La2Rh3Pt (R-3m)

This crystal was derived from La2Rh3Ni (R-3m; itself a constructed crystal) by replacing Ni by Pt.

Method
The geometry is from r2SCAN (our DFT code, 500 eV cutoff) under symmetry constraints. Values from the hybrid HSE06 (our DFT code) follow a separate relaxation.

Computing times, on virtual CPUs of a shared AMD EPYC server
Method | k-points | One run
r2SCAN (our DFT code) | 9×9×9 | 54 s on 1 CPU
revTPSS (VASP) | 9×9×9 | not given
HSE06 (our DFT code) | 7×7×7 | 32 s on 6 CPUs
HISS+SOC (our DFT code) | 7×7×7 | 1.8 min on 16 CPUs
PBEsol+DMFT (w2dynamics) | 8×8×8 | not given
One run is the wall time to compute the 6-atom cell from scratch, at fixed geometry with those k-points, plus any analysis of its bands, orbitals and charges, which differs between methods. DMFT's k-points and times are for primitive cells, which can have fewer atoms, and one run covers its bands and all the iterations of its loop.

The plasma energy is the unscreened one, from the bands' slopes on the Fermi surface, which was sampled on a fine grid of its own, and not on the k-mesh. It is not the plasmon's energy, which is shifted by transitions between bands. Among metals that have been measured, Drude fits to optical data mostly come within 10% of such values for simple and noble metals. They are up to about 40% lower for transition metals and their compounds, and lower still for strongly correlated ones. The mean over directions is a root mean square. Spin-orbit coupling can matter with Pt: in tests on metals with 5d elements, it lowered the plasma energy by 5% typically and 17% at most. The resistivity is only the part that phonons cause in a perfect, ordered crystal, by the Boltzmann equation with harmonic phonons and no thermal expansion. In tests, half of 74 compounds measured 1.1 to 2 times r2SCAN's value, or 1.2 to 2.1 times PBEsol's, in part from their defects. A quarter measured more, carbides often several times as much, and a few about a third less than was computed. Spin-orbit coupling is left out, and can matter with Pt: in tests with Ta, W, Re, Ir and Pt, leaving it out put the resistivity 4 to 36% low. The mean over directions is the inverse of the mean conductivity, and is near a polycrystal's value. HSE06 tends to make a metal's bands too wide and its moments too large, so a GGA is often nearer to measurement.

Properties
Method | Formation energy (eV/atom) | Volume per atom (Å³) | Resistivity from phonons at 300 K (mean over directions), in μΩ cm | Drude plasma energy (mean over directions), in eV
r2SCAN | −0.868 | 18.96 | 42.0 | 3.47
HSE06 | −0.944 | 18.75 | n/a | n/a

It has no band gap in r2SCAN. It has none in HSE06 or HISS+SOC either. Dynamical mean-field theory (PBEsol+DMFT in w2dynamics; U = 4.5 eV and J = 0.67 eV on Rh d; no 4f states) describes the paramagnet at 600 K. Such results depend on U and J. The paramagnet is a Fermi liquid. It has a mass enhancement of 1.1 and no large unscreened d moment.

Stability
At 0 K, r2SCAN finds no imaginary vibration in a supercell of 48 atoms.

Structure
The crystal is trigonal (R-3m). Its primitive cell in fractional coordinates:
a, b, c = 5.418, 5.418, 5.418 Å; α, β, γ = 60.51°, 60.51°, 60.51°
Pt 0 0 0
Rh 0 0 0.5
Rh 0.5 0 0
Rh 0 0.5 0
La 0.3756 0.3756 0.3756
La 0.6244 0.6244 0.6244